Relaxed structures: amorphous Ta54Hf31Si9Zr6 oxide

A learned potential made each cell by melting and quenching, and DFT then relaxed it at 0 K.

A cell of the glass, with its volume free (Hf9O68Si3Ta16Zr2), relaxed in r2SCAN+rVV10:
98
Lattice="10.8284 0 0 0 10.8284 0 0 0 10.8284" pbc="T T T"
O 0.845 1.918 0.07
O 5.412 5.09 0.195
O 7.996 5.149 0.158
O 4.585 1.778 0.318
Ta 1.656 3.66 0.303
Si 6.674 6.057 0.302
Si 5.302 0.393 0.62
O 10.586 10.593 0.848
O 6.909 0.537 0.858
O 8.637 8.677 1.005
O 3.963 7.589 1.213
O 2.585 5.069 1.293
O 9.434 3.444 1.394
O 0.839 7.944 1.441
Ta 10.38 1.706 1.566
O 6.681 6.825 1.772
O 9.371 6.228 2.125
Ta 2.072 6.642 2.125
O 4.988 0.053 2.234
O 0.839 3.136 2.339
Ta 0.446 9.62 2.31
O 8.8 1.103 2.526
O 2.328 9.652 2.639
Ta 7.065 0.438 2.804
Hf 8.33 7.673 2.867
O 0.539 0.749 3.04
Hf 10.02 4.62 2.991
Hf 5.048 6.933 3.017
O 4.925 4.93 3.2
O 7.092 9.426 3.238
O 0.878 5.788 3.289
O 3.461 1.763 3.448
O 6.233 2.178 3.513
O 10.027 8.921 3.54
O 3.097 6.768 3.668
Ta 3.706 10.527 3.668
O 8.329 4.058 3.845
O 4.635 8.803 3.888
Ta 4.655 3.334 4.171
Hf 1.548 2.216 4.271
O 6.587 7.162 4.352
O 2.79 3.918 4.521
O 7.597 0.54 4.735
O 9.082 6.72 4.687
O 0.224 3.802 4.791
O 2.218 0.082 4.9
Ta 7.684 2.614 4.999
O 5.028 10.822 5.069
O 6.198 4.086 5.233
Hf 1.744 5.543 5.331
O 0.904 7.397 5.308
O 9.421 1.834 5.437
Ta 6.151 9.137 5.36
Zr 7.525 5.623 5.624
Ta 10.081 8.129 5.722
O 8.123 8.967 5.793
O 4.457 2.459 5.89
O 1.166 1.866 6.325
O 8.593 4.069 6.318
O 10.483 9.997 6.301
O 3.345 6.068 6.462
O 5.105 8.176 6.478
Zr 8.5 0.144 6.634
O 7.063 1.942 6.715
Hf 10.325 3.117 6.788
Ta 1.719 10.812 6.806
Ta 5.213 1.117 6.979
O 0.731 4.856 7.025
O 6.46 10.361 6.983
O 6.559 6.276 7.169
O 3.487 0.209 7.262
O 9.885 7.154 7.281
O 1.935 8.913 7.264
Ta 4.703 6.511 7.686
O 9.693 1.387 7.91
O 4.792 4.835 8.424
O 5.064 1.866 8.6
O 1.135 0.056 8.685
O 9.613 3.977 8.682
Hf 10.715 5.79 8.662
O 8.474 10.004 8.896
Ta 1.475 8.747 9.087
O 1.464 6.896 9.163
O 4.251 7.621 9.254
Hf 10.123 0.276 9.527
O 10.55 9.028 9.69
O 7.009 3.037 9.806
O 2.9 3.525 9.836
O 9.414 6.797 9.771
Hf 4.96 3.424 9.894
Ta 8.504 8.353 10.032
O 6.84 7.354 10.107
Ta 8.66 3.533 10.299
O 0.36 4.738 10.457
O 2.633 9.216 10.482
Si 4.093 8.484 10.638
O 9.198 1.654 10.674
O 5.081 9.78 10.703

A cell of the glass, with its volume free (Hf10O68Si2Ta16Zr2), relaxed in r2SCAN+rVV10:
98
Lattice="10.9101 0 0 0 10.9101 0 0 0 10.9101" pbc="T T T"
Ta 4.886 1.353 0.012
Zr 3.036 4.366 0.02
O 6.63 1.821 0.081
O 9.233 4.908 0.187
Ta 6.891 9.022 0.344
Ta 0.019 4.046 0.645
O 5.387 10.45 0.624
Ta 1.614 1.376 0.793
O 5.139 7.943 0.835
O 9.07 1.45 0.876
O 6.942 5.864 0.907
O 2.685 8.554 0.929
O 8.423 8.246 1.092
O 0.109 8.952 1.218
O 3.137 0.392 1.32
O 1.734 3.238 1.463
O 4.025 5.041 1.57
O 4.814 2.349 1.698
Hf 5.333 6.369 2.048
Zr 4.103 9.445 2.011
O 7.273 3.533 2.056
O 10.159 6.372 2.168
O 0.497 0.949 2.33
O 10.021 3.57 2.258
Hf 8.481 5.044 2.257
Ta 9.786 8.142 2.44
O 6.483 9.067 2.439
Ta 9.571 1.222 2.6
Si 6.161 2.546 2.606
O 7.032 1.159 2.797
O 8.92 10.333 2.985
O 4.45 7.786 3.445
O 6.671 5.805 3.473
Ta 6.997 10.377 3.633
O 2.615 9.679 3.769
O 4.984 10.68 3.848
O 8.441 7.608 3.855
O 10.909 8.624 3.991
O 5.68 3.001 4.072
O 9.121 2.127 4.154
O 9.007 5.008 4.344
O 3.088 1.824 4.356
O 4.261 5.46 4.56
Hf 4.005 3.507 4.935
Ta 3.396 0.122 4.956
Ta 7.696 6.29 5.045
Ta 4.156 7.189 5.209
Ta 1.31 8.897 5.192
O 2.195 7.154 5.274
O 7.213 10.107 5.426
Hf 8.96 3.37 5.614
O 2.076 4.136 5.554
O 1.496 10.863 5.68
O 9.718 0.064 6.017
O 6.014 7.213 5.994
O 3.688 9.044 6.145
O 7.45 4.642 6.322
O 7.638 2.093 6.365
O 8.473 7.299 6.476
O 10.644 2.797 6.577
O 3.985 0.486 6.795
O 4.592 3.111 6.783
O 0.429 8.778 6.826
Hf 7.957 0.058 7.111
Ta 0.059 1.016 7.052
Ta 1.899 5.096 7.074
O 3.633 6.047 7.163
O 0.25 5.922 7.301
O 6.206 9.686 7.725
Hf 6.507 3.183 7.759
Ta 7.084 7.915 7.841
Hf 10.17 7.602 7.926
O 1.66 1.159 8.048
O 8.591 9.135 8.013
Ta 4.17 9.706 8.005
Hf 3.429 2.049 8.253
O 4.935 7.829 8.316
O 9.606 0.877 8.418
O 6.906 1.245 8.436
O 2.314 3.883 8.407
O 6.026 5.491 8.469
Si 4.574 6.256 8.528
O 8.62 6.547 8.723
O 2.717 9.14 9.011
O 4.3 0.34 9.225
O 7.882 3.55 9.219
O 4.999 2.894 9.349
O 0.246 7.93 9.584
O 3.766 5.877 9.816
O 6.888 7.769 9.794
Hf 8.295 1.468 9.96
Hf 7.633 5.443 9.973
O 2.989 2.233 10.43
O 7.779 10.401 10.392
O 0.147 2.521 10.529
O 1.019 10.889 10.498
Ta 1.332 9.038 10.645
O 1.285 5.299 10.893

A cell of the glass, with its volume free (Hf9O68Si3Ta16Zr2), relaxed in r2SCAN+rVV10:
98
Lattice="10.9278 0 0 0 10.9278 0 0 0 10.9278" pbc="T T T"
O 6.212 6.27 0.023
O 10.399 3.503 0.086
O 8.261 8.274 0.105
O 5.358 0.466 0.364
O 4.605 4.104 0.414
Ta 4.58 7.157 0.582
Ta 1.45 9.336 0.75
O 10.366 9.411 0.741
O 3.457 8.732 0.751
O 1.677 5.607 1.002
O 8.896 1.742 1.219
Ta 6.981 1.39 1.257
O 1.623 3.067 1.478
O 10.277 6.53 1.702
Ta 10.601 2.523 1.815
Ta 9.058 7.934 1.778
Hf 4.657 10.1 1.848
O 6.77 3.107 1.901
O 2.665 10.607 1.878
Si 0.946 6.492 2.115
O 5.613 8.345 2.05
O 0.441 0.932 2.191
O 4.565 6.091 2.197
O 1.311 8.064 2.231
O 4.462 1.882 2.341
Hf 4.983 3.905 2.403
Hf 2.515 1.552 2.471
O 6.873 0.104 2.635
O 7.809 6.961 2.761
O 9.104 9.329 3.089
O 10.692 3.474 3.42
O 3.208 4.042 3.405
O 1.113 5.833 3.59
Hf 5.908 6.974 3.6
O 4.516 10.244 3.767
O 6.064 4.843 3.886
Ta 1.524 4.084 4.182
O 1.98 2.016 4.315
Ta 8.01 10.296 4.285
O 8.896 1.039 4.36
O 6.996 8.578 4.605
O 4.443 7.816 4.921
O 8.275 3.408 5.166
O 0.632 10.346 5.403
O 6.369 0 5.624
Si 9.135 2.094 5.603
Ta 4.698 9.763 5.571
Ta 6.66 4.278 5.739
O 6.616 6.419 5.669
Ta 8.414 7.597 5.815
O 10.341 7.783 5.804
O 8.804 9.626 5.882
O 10.679 2.177 5.989
O 5.902 2.512 6.011
O 1.815 4.282 5.978
O 9.022 5.706 5.983
Hf 1.467 1.085 6.059
O 3.326 10.805 6.116
O 4.675 4.739 6.259
Si 6.629 1.241 6.7
O 8.235 1.459 6.84
Hf 4.819 6.854 6.764
Ta 0.198 9.199 6.847
O 5.198 8.801 7.211
O 2.622 2.208 7.497
Ta 3.179 4.123 7.474
O 3.088 6.168 7.479
O 1.658 8.267 7.479
O 7.195 4.432 7.566
O 8.22 7.396 7.642
O 1.112 0.099 7.822
Ta 9.138 5.413 7.888
O 6.057 0.868 8.147
O 9.659 3.598 8.285
O 10.739 6.212 8.391
O 10.101 9.279 8.444
O 5.748 6.36 8.476
O 4.534 3.816 8.743
Hf 1.694 6.768 8.865
O 7.471 9.534 8.864
O 1.919 4.598 8.964
Ta 2.419 0.771 9.106
O 3.958 10.683 9.168
Zr 7.103 7.545 9.428
O 8.165 5.673 9.547
O 9.866 0.991 9.565
Ta 5.915 10.496 9.563
Zr 6.144 4.596 9.658
Ta 9.205 2.673 9.845
Hf 9.254 10.04 10.016
O 2.646 2.258 10.199
O 7.333 2.933 10.164
O 3.434 6.332 10.256
O 1.358 8.086 10.311
O 5.524 8.688 10.266
O 1.416 10.823 10.448
O 7.558 0.219 10.61
Hf 2.642 4.198 10.827

A cell of the glass, with its volume free (Hf9O68Si3Ta16Zr2), relaxed in r2SCAN+rVV10:
98
Lattice="10.9453 0 0 0 10.9453 0 0 0 10.9453" pbc="T T T"
O 1.324 0.623 0.458
O 4.456 8.382 0.572
O 5.253 1.399 0.663
O 5.839 4.364 0.74
O 1.104 8.852 0.894
O 0.438 4.151 1.115
O 3.198 4.83 1.196
O 8.311 5.176 1.41
O 8.449 9.029 1.608
Ta 1.918 10.326 1.727
O 3.732 10.631 1.695
O 5.23 6.818 2.332
Ta 1.685 4.719 2.382
O 5.965 9.934 2.441
Hf 5.003 4.816 2.509
Ta 5.096 1.021 2.556
Ta 4.622 8.523 2.699
O 4.574 2.755 2.932
Si 8.254 4.866 3.016
O 1.005 6.288 3.01
O 2.725 8.521 2.951
O 6.965 1.231 3.09
O 9.533 0.198 3.216
Hf 7.807 10.197 3.239
O 1.493 0.136 3.392
O 8.784 3.355 3.431
O 6.712 4.826 3.505
O 3.378 5.189 3.662
O 9.136 6.056 3.732
O 10.765 8.557 3.816
O 1.583 3.46 3.852
O 4.172 0.212 4.135
O 7.79 8.511 4.427
Hf 1.574 7.603 4.459
O 5.014 8.318 4.522
Zr 10.781 10.699 4.638
Ta 7.958 2.213 4.748
Ta 9.459 7.534 4.892
O 7.665 0.064 5.237
Ta 2.768 4.135 5.215
O 1.877 9.45 5.326
Ta 2.76 0.199 5.395
O 6.126 2.035 5.413
O 1.081 1.092 5.743
O 9.556 1.556 5.66
O 3.535 2.205 5.704
O 2.231 5.972 5.686
O 7.861 3.727 5.92
O 4.7 4.342 5.898
O 0.059 7.014 5.87
O 9.819 9.516 5.948
Hf 6.375 8.285 6.027
Si 4.993 2.728 6.256
O 8.291 6.613 6.255
O 10.408 4.463 6.364
O 1.682 3.681 6.709
O 5.456 9.891 6.746
Hf 0.052 2.437 7.016
Ta 8.451 10.638 6.991
O 5.577 6.866 7.069
Ta 8.692 4.956 7.2
O 3.156 10.793 7.19
Hf 0.945 5.654 7.367
O 7.766 9.007 7.435
Hf 5.087 5.2 7.846
O 5.175 2.928 7.858
O 9.976 0.472 8.035
O 9.319 3.078 7.997
Si 4.448 10.174 7.952
O 7.397 0.812 8.127
O 3.108 5.408 8.088
O 1.047 7.364 8.436
O 9.876 5.725 8.497
O 7.136 4.997 8.558
O 1.027 1.784 8.714
O 4.306 8.786 8.796
O 4.763 0.378 9.052
O 1.031 4.479 9.214
Zr 8.529 1.936 9.367
O 1.376 9.779 9.374
Ta 0.327 0.39 9.702
O 4.783 6.048 9.795
Ta 5.037 2.044 9.856
O 9.892 9.363 9.942
O 6.769 2.85 9.98
O 3.615 3.186 10.018
Hf 2.81 5.069 10.078
Ta 5.39 7.913 10.08
Ta 0.621 8.129 10.088
O 6.863 9.202 10.141
O 8.969 3.877 10.377
Hf 10.579 5.12 10.476
O 9.713 1.027 10.636
O 7.189 6.822 10.569
Ta 7.301 4.822 10.686
O 1.448 6.438 10.815
O 9.909 7.049 10.794
Ta 8.472 8.438 10.844

A cell of the glass, with its volume free (Hf10O71Si2Ta18Zr), relaxed in r2SCAN+rVV10:
102
Lattice="10.7577 0 0 0 10.7577 0 0 0 10.7577" pbc="T T T"
Hf 0.593 7.715 0.21
Hf 8.5 10.039 0.171
O 1.818 0.189 0.489
Ta 9.17 2.957 0.488
O 7.382 8.326 0.522
Hf 6 1.863 0.552
O 2.455 6.815 0.749
O 0.361 2.673 0.996
O 6.588 0.041 1.159
O 4.657 4.729 1.246
O 9.47 6.847 1.178
O 3.807 1.82 1.44
O 3.798 9.936 1.415
Hf 5.682 8.94 1.482
O 7.974 2.045 1.625
O 0.574 8.52 2.042
O 2.5 4.429 2.123
O 8.913 10.241 2.128
O 9.491 4.091 2.151
Ta 3.438 6.273 2.21
O 5.041 7.232 2.187
Ta 2.627 0.53 2.409
O 5.83 2.566 2.507
Ta 0.748 3.789 2.608
O 0.768 0.345 2.819
Ta 4.114 3.289 2.808
O 0.47 5.636 2.842
Ta 9.252 6.014 2.85
O 7.359 5.957 2.981
Hf 7.534 0.661 3.313
O 2.237 2.387 3.294
Ta 10.409 9.619 3.27
O 6.243 9.626 3.407
O 4.549 5.021 3.638
O 2.671 7.185 3.632
O 3.613 10.633 3.837
O 9.479 7.634 3.955
O 8.307 2.404 4.221
O 0.433 3.57 4.52
O 8.936 10.497 4.514
Zr 6.135 5.887 4.564
O 4.088 2.687 4.706
O 9.157 5.157 4.771
O 6.204 1.002 4.915
O 0.468 9.697 4.938
O 5.068 7.503 5.01
Hf 5.026 9.634 5.027
Ta 9.379 3.196 5.419
O 2.704 5.057 5.437
Hf 2.19 3.054 5.617
O 6.26 4.012 5.646
Ta 2.54 6.913 5.578
O 0.687 6.995 5.64
O 10.373 1.619 5.754
O 3.169 8.924 5.814
Ta 9.556 6.928 5.867
O 2.136 1.121 6.131
Ta 5.484 2.381 6.054
O 7.447 6.815 6.087
Ta 10.033 10.492 6.336
O 4.564 0.375 6.616
O 9.321 8.618 6.564
O 8.278 0.387 6.947
O 6.315 9.204 6.894
Ta 2.518 10.312 7.031
O 3.859 3.115 7.195
O 8.628 3.06 7.185
O 9.839 5.518 7.211
Si 6.761 7.651 7.341
O 0.844 9.626 7.291
O 1.322 3.742 7.436
O 2.679 6.832 7.488
O 6.31 1.735 7.756
O 5.399 6.966 7.835
O 10.331 0.734 8.197
Ta 5.753 10.68 8.184
O 4.024 9.46 8.302
Ta 8.566 1.573 8.427
O 7.79 7.639 8.575
Ta 2.832 3.906 8.668
O 2.324 0.382 8.84
Ta 10.514 4.882 8.848
Hf 3.84 7.335 8.978
O 7.429 10.658 9.226
O 10.229 2.954 9.314
O 1.483 5.148 9.499
O 4.024 5.337 9.488
O 10.23 6.672 9.536
O 2.329 2.659 9.848
O 2.147 8.559 9.794
O 4.91 0.493 9.857
Hf 0.781 1.308 9.863
O 7.623 2.484 9.982
O 5.143 3.199 10.011
Ta 3.295 10.035 10.242
O 9.04 4.728 10.297
Hf 8.176 6.711 10.271
O 6.51 5.632 10.355
O 4.741 8.539 10.42
O 10.104 9.141 10.357
Si 5.208 4.728 10.486
O 9.56 1.035 10.555

A cell of the glass, with its volume free (Hf9O68Si3Ta16Zr2), relaxed in r2SCAN+rVV10:
98
Lattice="11.0787 0 0 0 11.0787 0 0 0 11.0787" pbc="T T T"
Ta 6.409 2.814 0.144
O 7.947 1.523 0.177
Ta 9.354 5.786 0.156
O 2.392 6.782 0.514
O 5.24 1.372 0.56
O 2.192 3.976 0.726
O 9.803 4.059 1.004
O 10.33 6.97 1.171
O 4.058 8.926 1.215
Zr 0.745 2.758 1.345
Ta 6.313 5.892 1.312
O 1.331 9.134 1.258
O 9.854 0.038 1.395
Si 8.333 0.577 1.485
O 7.379 10.343 1.468
O 6.702 3.714 1.786
O 6.319 7.789 1.77
O 8.146 5.855 1.95
O 1.381 1.081 2.149
Hf 1.212 7.245 2.197
Hf 0.35 10.493 2.349
Si 7.2 9.054 2.424
O 4.939 5.504 2.451
O 8.124 1.597 2.731
Hf 8.671 3.553 2.685
O 8.564 8.438 2.904
Ta 4.317 8.534 3.004
O 10.503 2.768 3.054
O 0.227 5.868 3.223
O 2.886 7.321 3.241
Hf 9.531 6.706 3.39
O 0.035 8.636 3.459
O 6.148 9.597 3.573
O 3.416 9.892 3.897
O 5.244 3.552 4.195
O 8.634 4.927 4.185
O 10.737 0.033 4.283
O 5.257 7.348 4.258
Ta 4.926 5.51 4.51
Ta 10.65 1.871 4.833
O 1.284 2.717 4.759
O 5.592 1.001 4.903
O 9.528 7.441 5.23
O 8.463 10.091 5.196
Ta 10.125 9.184 5.301
Si 5.355 2.497 5.383
O 9.036 2.698 5.361
Hf 6.534 10.476 5.479
O 3.428 5.289 5.574
O 6.41 5.483 5.61
Hf 2.911 9.845 5.818
O 1.011 9.273 5.899
O 2.661 0.657 5.976
Hf 8.022 4.387 6.104
Ta 2.094 2.376 6.483
O 4.088 2.739 6.46
O 6.503 2.923 6.496
O 3.481 7.546 6.536
O 4.982 9.627 6.506
O 0.17 1.589 6.663
O 1.443 4.379 6.829
O 9.498 5.35 6.998
O 7.13 0.258 7.227
O 10.038 9.086 7.246
Ta 2.707 5.924 7.33
O 0.96 6.863 7.45
O 2.692 9.499 7.878
Ta 11.032 5.042 8.035
Ta 4.44 8.428 8.027
Ta 0.718 9.005 8.012
O 6.951 4.8 8.127
Hf 5.258 3.247 8.215
O 4.143 4.901 8.231
O 6.137 7.537 8.155
O 1.953 2.186 8.368
O 10.502 3.308 8.458
O 0.637 10.797 8.584
O 4.603 1.341 8.84
Ta 7.601 0.73 8.936
O 9.433 0.757 8.95
Ta 0.174 1.528 8.89
O 3.353 7.132 9.019
O 1.756 5.099 9.135
O 6.956 2.512 9.241
Ta 6.696 6.18 9.346
O 10.384 5.698 9.72
O 0.912 8.393 9.741
O 4.512 9.299 9.72
O 6.55 10.669 9.936
O 8.107 7.037 10.224
Ta 4.601 0.169 10.266
O 4.934 3.691 10.331
Zr 3.118 5.192 10.519
O 0.313 1.887 10.705
O 5.296 6.258 10.735
O 2.848 10.855 10.695
O 7.373 4.794 10.823
Hf 2.641 8.749 10.768
